Relaxed structures: ScBr3

In a sheet of ScBr3, one Br atom in 24 was replaced by O or Te. All runs used one cell of 32 atoms, in which the atoms and the in-plane lattice relaxed.

A sheet of ScBr3, relaxed in r2SCAN:
32
Lattice="13.4861 0 0 -6.743 11.6793 0 0 0 16.0777" pbc="T T F"
Br 2.167 0.14 6.513
Br 8.91 0.14 6.513
Br 5.539 1.807 6.513
Br 12.282 1.807 6.513
Br 2.409 3.893 6.513
Br 9.152 3.893 6.513
Br -1.205 5.979 6.513
Br 5.539 5.979 6.513
Br 2.167 7.646 6.513
Br 8.91 7.646 6.513
Br -0.962 9.733 6.513
Br 5.781 9.733 6.513
Sc 0 0 8.039
Sc 6.743 0 8.039
Sc 3.372 1.947 8.039
Sc 10.115 1.947 8.039
Sc -3.372 5.84 8.039
Sc 3.372 5.84 8.039
Sc 0 7.786 8.039
Sc 6.743 7.786 8.039
Br 4.576 0.14 9.565
Br 11.319 0.14 9.565
Br 1.205 1.807 9.565
Br 7.948 1.807 9.565
Br 4.334 3.893 9.565
Br 11.077 3.893 9.565
Br 1.205 5.979 9.565
Br 7.948 5.979 9.565
Br -2.167 7.646 9.565
Br 4.576 7.646 9.565
Br 0.963 9.733 9.565
Br 7.706 9.733 9.565

O substituting for Br in a sheet of ScBr3, 1 in 24, relaxed in r2SCAN:
32
Lattice="13.2747 -0.0893 0 -6.7147 11.6302 0 0 0 16.0777" pbc="T T F"
Br 2.205 -0.003 6.291
Br 5.414 1.749 6.531
Br 12.122 1.794 6.508
Br 2.251 3.849 6.508
Br 8.942 3.787 6.538
Br -1.239 5.963 6.506
Br 2.115 7.598 6.538
Br 8.726 7.557 6.515
Br 5.645 9.636 6.531
Br -1.041 9.671 6.515
Br 8.802 0.063 6.556
Br 5.41 5.858 6.556
Sc 6.596 -0.007 8.071
Sc 0.221 0.191 8.121
Sc 3.03 1.813 8.121
Sc 10.012 1.866 8.067
Sc 3.244 5.712 8.067
Sc 9.877 5.734 8.057
Sc 6.574 7.734 8.071
Sc -0.039 7.763 8.057
O 1.381 1.425 8.894
Br 4.456 0.055 9.608
Br 11.242 0.156 9.636
Br 7.813 1.778 9.597
Br 4.11 3.791 9.636
Br 10.912 3.847 9.595
Br 1.078 5.923 9.595
Br 7.735 5.86 9.584
Br -2.21 7.645 9.583
Br 4.42 7.572 9.597
Br 7.59 9.618 9.608
Br 0.923 9.68 9.584

O substituting for Br in a sheet of ScBr3, 1 in 24, relaxed in PBEsol:
32
Lattice="13.0928 -0.0634 0 -6.6013 11.4338 0 0 0 16.0777" pbc="T T F"
Br 2.178 -0.004 6.317
Br 5.342 1.747 6.535
Br 11.962 1.793 6.51
Br 8.816 3.746 6.539
Br 2.222 3.792 6.51
Br -1.205 5.856 6.511
Br 2.104 7.493 6.539
Br 8.622 7.467 6.517
Br -1.022 9.522 6.517
Br 5.572 9.502 6.535
Br 8.687 0.068 6.555
Br 5.353 5.766 6.555
Sc 6.507 0.013 8.066
Sc 0.215 0.181 8.125
Sc 3 1.788 8.125
Sc 9.876 1.851 8.066
Sc 3.215 5.627 8.066
Sc 9.753 5.664 8.057
Sc -0.026 7.641 8.057
Sc 6.491 7.627 8.066
O 1.359 1.416 8.913
Br 4.402 0.053 9.61
Br 11.076 0.15 9.628
Br 7.709 1.778 9.59
Br 4.088 3.738 9.628
Br 10.782 3.804 9.589
Br 1.07 5.819 9.589
Br 7.633 5.767 9.576
Br -2.175 7.537 9.575
Br 4.361 7.468 9.59
Br 0.945 9.529 9.576
Br 7.508 9.469 9.61

Te substituting for Br in a sheet of ScBr3, 1 in 24, spin-polarized, relaxed in r2SCAN:
32
Lattice="13.52 0.0212 0 -6.7416 11.6769 0 0 0 16.0777" pbc="T T F"
Br 2.152 0.179 6.51
Br 8.909 0.154 6.478
Br 5.562 1.782 6.451
Br 9.178 3.914 6.518
Br 5.574 6.012 6.478
Br 2.183 7.66 6.518
Br 8.983 7.661 6.518
Br -0.964 9.702 6.518
Br 5.837 9.726 6.451
Br 12.321 1.883 6.557
Br 2.37 3.923 6.557
Br -1.176 5.943 6.552
Sc 10.103 1.938 8.036
Sc 3.406 1.979 8.014
Sc 3.431 5.87 8.036
Sc 6.792 7.816 8.004
Sc -0.003 11.678 8.004
Sc 6.744 11.691 8.014
Sc -3.362 5.821 8.055
Sc 0.023 7.776 8.055
Br 11.249 0.057 9.483
Br 7.928 1.813 9.54
Br 4.487 3.938 9.483
Br 4.627 7.692 9.54
Br 4.569 0.151 9.552
Br 11.074 3.87 9.593
Br 1.273 5.996 9.593
Br 7.982 6.015 9.559
Br -2.139 7.612 9.59
Br 0.962 9.746 9.559
Br 7.746 9.769 9.552
Te 1.168 1.884 9.873

Te substituting for Br in a sheet of ScBr3, 1 in 24, spin-polarized, relaxed in PBEsol:
32
Lattice="13.3239 0.0189 0 -6.6456 11.5105 0 0 0 16.0777" pbc="T T F"
Br 5.49 1.761 6.45
Br 5.742 9.58 6.45
Br 8.782 0.14 6.489
Br 2.127 0.165 6.487
Br 9.031 3.855 6.531
Br 5.5 5.919 6.489
Br 2.158 7.561 6.531
Br 8.86 7.557 6.529
Br -0.962 9.559 6.529
Br 12.148 1.877 6.561
Br 2.313 3.873 6.561
Br -1.155 5.849 6.559
Sc 3.352 1.948 7.994
Sc 9.957 1.905 8.043
Sc 3.384 5.784 8.043
Sc 6.695 7.709 8.011
Sc -0.012 11.511 8.011
Sc 6.649 11.525 7.994
Sc -3.312 5.735 8.062
Sc 0.023 7.66 8.062
Br 11.087 0.039 9.471
Br 4.48 0.143 9.547
Br 7.806 1.793 9.544
Br 4.435 3.872 9.471
Br 4.556 7.59 9.544
Br 7.648 9.646 9.547
Br 10.934 3.806 9.592
Br 1.248 5.888 9.592
Br 7.863 5.926 9.564
Br -2.111 7.506 9.595
Br 0.949 9.608 9.564
Te 1.138 1.878 9.823
